Relaxed structures: Fm-3m Rb2TeCl6(111) on P42/nmc ZrO2(101)

1 cell of Rb2TeCl6(111) on 2 of ZrO2(101), with [1-10] along [010]; the film is strained by +1.8% and +0.3% in the plane and −0.5% along its normal. The learned potential PET-MAD placed the film on the substrate, for up to three pairs of terminations. DFT then relaxed up to 6 Å on each side of the interface, with the rest of the substrate held and the rest of the film rigid, and the same atoms of each slab alone.

The interface (24 Cl, 56 O, 8 Rb, 4 Te and 28 Zr atoms), relaxed in r2SCAN+rVV10:
120
Lattice="-7.1917 0 0 -3.5958 -6.3232 0 0 0 56" pbc="T T F"
O -5.413 -0.567 6.953
O -1.818 -0.567 6.953
O -7.19 -4.065 7.169
O -3.594 -4.065 7.169
Zr -8.994 -5.008 7.782
Zr -5.399 -5.008 7.782
Zr -7.173 -1.747 7.899
Zr -3.577 -1.747 7.899
O -5.387 -2.622 8.471
O -1.791 -2.622 8.471
O -7.2 -6.211 8.73
O -3.604 -6.211 8.73
O -8.995 -4.787 9.867
O -5.399 -4.787 9.867
O -7.187 -2.025 10.135
O -3.591 -2.025 10.135
Zr -5.392 -2.908 10.727
Zr -1.796 -2.908 10.727
Zr -7.19 -6.034 10.782
Zr -3.594 -6.034 10.782
O -5.393 -0.58 11.354
O -1.797 -0.58 11.354
O -7.193 -4.152 11.633
O -3.597 -4.152 11.633
O -5.394 -2.713 12.817
O -1.798 -2.713 12.817
O -7.192 -6.301 13.112
O -3.596 -6.301 13.112
Zr -7.192 -3.995 13.704
Zr -3.596 -3.995 13.704
Zr -5.394 -0.834 13.704
Zr -1.798 -0.834 13.704
O -8.99 -4.852 14.296
O -5.394 -4.852 14.296
O -7.192 -2.117 14.59
O -3.596 -2.117 14.59
O -5.394 -0.668 15.774
O -1.798 -0.668 15.774
O -7.192 -4.256 16.069
O -3.596 -4.256 16.069
Zr -8.99 -5.112 16.661
Zr -5.394 -5.112 16.661
Zr -7.192 -1.951 16.661
Zr -3.596 -1.951 16.661
O -5.394 -2.807 17.253
O -1.798 -2.807 17.253
O -7.192 -0.072 17.548
O -3.596 -0.072 17.548
O -8.99 -4.946 18.732
O -5.394 -4.946 18.732
O -7.192 -2.211 19.027
O -3.596 -2.211 19.027
Zr -7.192 -6.229 19.619
Zr -3.596 -6.229 19.619
Zr -5.394 -3.067 19.619
Zr -1.798 -3.067 19.619
O -5.394 -0.762 20.211
O -1.798 -0.762 20.211
O -7.192 -4.35 20.506
O -3.596 -4.35 20.506
O -5.477 -2.898 21.689
O -1.778 -2.921 21.686
O -7.196 -0.176 21.992
O -3.564 -0.123 21.972
Zr -5.353 -1.01 22.509
Zr -7.177 -4.176 22.601
Zr -3.524 -4.194 22.582
Zr -1.794 -1.042 22.59
O -8.961 -5.083 23.166
O -5.343 -4.972 23.252
O -3.6 -2.287 23.352
O -7.334 -2.325 23.546
O -5.406 -0.928 24.543
O -2.002 -0.769 24.631
O -3.485 -4.347 24.899
O -7.199 -4.53 25.008
Zr -3.587 -2.097 25.432
Zr -5.228 -5.197 25.462
Zr -8.924 -5.509 25.562
Zr -7.226 -2.14 25.591
O -5.388 -3.062 26.125
O -1.819 -2.843 26.262
O -7.231 -0.179 26.27
O -3.976 -0.426 26.549
Cl -5.568 -5.206 28.5
Cl -9.102 -4.886 28.591
Cl -7.043 -2.074 28.811
Rb -3.623 -1.882 28.925
Te -3.655 -6.136 29.958
Cl -3.814 -4.065 31.466
Rb -7.275 -4.003 31.535
Cl -1.778 -0.875 31.527
Cl -5.436 -0.628 31.533
Cl -7.192 -6.054 34.403
Rb -3.677 -6.078 34.406
Cl -1.928 -2.986 34.399
Cl -5.519 -2.843 34.4
Te -7.277 -3.964 35.857
Cl -9.037 -5.084 37.318
Cl -5.429 -4.941 37.307
Cl -7.351 -1.874 37.312
Rb -3.685 -1.855 37.305
Rb -7.273 -3.971 40.23
Cl -3.596 -3.947 40.227
Cl -5.524 -0.878 40.224
Cl -1.923 -0.735 40.225
Te -3.681 -1.856 41.682
Cl -7.351 -6.089 43.136
Rb -3.685 -6.07 43.13
Cl -5.441 -2.976 43.142
Cl -1.833 -2.833 43.132
Rb -3.675 -1.851 46.029
Cl -5.52 -5.105 46.068
Cl -9.156 -4.935 46.052
Cl -7.185 -1.786 46.06
Te -3.681 -6.047 47.59
Rb -7.285 -3.929 48.681
Cl -3.778 -3.921 48.983
Cl -1.846 -0.891 49.003
Cl -5.37 -0.682 48.966

The strained slab of Fm-3m Rb2TeCl6(111) alone (24 Cl, 8 Rb and 4 Te atoms), relaxed in r2SCAN+rVV10:
36
Lattice="-7.1917 0 0 -3.5958 -6.3232 0 0 0 33.6" pbc="T T F"
Cl -5.63 -5.188 6.606
Cl -9.166 -4.875 6.569
Cl -7.141 -1.9 6.583
Rb -3.677 -1.899 6.885
Te -3.697 -6.097 7.976
Rb -7.309 -3.975 9.546
Cl -3.832 -4.038 9.504
Cl -1.795 -0.929 9.52
Cl -5.431 -0.675 9.495
Cl -7.214 -6.063 12.431
Rb -3.699 -6.087 12.434
Cl -1.95 -2.994 12.427
Cl -5.541 -2.852 12.428
Te -7.299 -3.973 13.885
Cl -9.059 -5.093 15.346
Cl -5.451 -4.95 15.335
Cl -7.373 -1.883 15.34
Rb -3.707 -1.863 15.333
Rb -7.295 -3.979 18.258
Cl -3.618 -3.955 18.255
Cl -5.546 -0.886 18.252
Cl -1.945 -0.744 18.253
Te -3.703 -1.865 19.71
Cl -7.373 -6.098 21.164
Rb -3.707 -6.079 21.158
Cl -5.463 -2.985 21.17
Cl -1.855 -2.842 21.16
Cl -5.542 -5.114 24.096
Cl -9.178 -4.943 24.08
Rb -3.697 -1.86 24.057
Cl -7.207 -1.795 24.088
Te -3.703 -6.056 25.618
Rb -7.307 -3.937 26.709
Cl -3.8 -3.929 27.011
Cl -1.868 -0.9 27.031
Cl -5.392 -0.691 26.994
